Relaxed surfaces of Sc2Cr3O12 (P-1)

Miller indices refer to the conventional cell with roughly a = 5.4 Å, b = 6.8 Å, c = 14.3 Å, alpha = 94.4°, beta = 91.1°, gamma = 89.3°. A slab's termination, or an adsorbate's site, needn't be the most stable one. Unless it was free, the lattice is the bulk crystal's, which may come from another functional.

A (010) slab (12 Cr, 48 O and 8 Sc atoms), relaxed in r2SCAN+rVV10 with the first 30 atoms held:
68
Lattice="5.2823 0 0 0.1974 14.3004 0 0 0 29.265" pbc="T T F"
O 4.291 0.225 12.596
O 1.85 7.737 12.647
O 2.603 10.454 12.638
Sc 0.766 9.524 12.738
Cr 3.261 1.477 12.805
O 1.751 0.892 13.033
Cr 3.308 7.096 13
O 4.388 8.323 13.043
O 5.12 11.481 13.087
Sc 0.868 13.374 13.116
Cr 3.5 11.33 13.698
O 2.737 12.77 13.855
O 3.74 2.336 14.116
O 0.586 5.278 14.174
O 3.202 6.372 14.455
O 0.933 9.521 14.81
O 3.549 10.615 15.091
O 0.395 13.557 15.149
O 1.398 3.123 15.41
Cr 0.635 4.563 15.567
Sc 3.266 2.519 16.15
O 2.186 0.701 16.232
O 4.297 4.412 16.178
O 5.029 7.57 16.222
Cr 0.827 8.797 16.265
Cr 0.677 0.115 16.46
Sc 3.369 6.369 16.527
O 1.532 5.439 16.627
O 2.285 8.156 16.618
O 4.929 1.367 16.669
O 1.113 5.05 7.411
O 1.028 9.069 8.124
O 1.828 2.755 8.391
O 0.874 13.083 8.505
Cr 1.028 4.16 8.694
O 4.633 3.996 9.176
O 5.263 6.977 9.343
O 2.527 0.383 9.477
Sc 3.536 2.123 9.521
Cr 1.051 8.26 9.455
O 5.202 1.037 9.674
O 2.56 7.577 9.663
Cr 1.198 14.053 9.68
O 1.907 4.847 9.904
Sc 3.678 5.928 9.889
O 0.643 9.267 10.718
O 1.158 13.213 11.119
O 3.263 2.467 11.472
O 3.773 5.977 11.871
O 0.362 9.916 17.394
O 0.872 13.426 17.793
O 2.977 2.68 18.146
O 3.492 6.626 18.547
Sc 0.457 9.965 19.376
O 2.228 11.046 19.361
O 4.018 0.555 19.591
Cr 2.937 1.84 19.585
O 1.575 8.316 19.602
Sc 0.599 13.77 19.744
O 1.411 1.21 19.788
Cr 3.084 7.633 19.81
O 4.154 8.916 19.922
O 4.785 11.897 20.089
Cr 3.107 11.733 20.571
O 3.261 2.81 20.76
O 2.307 13.137 20.874
O 3.107 6.824 21.141
O 3.021 10.843 21.854
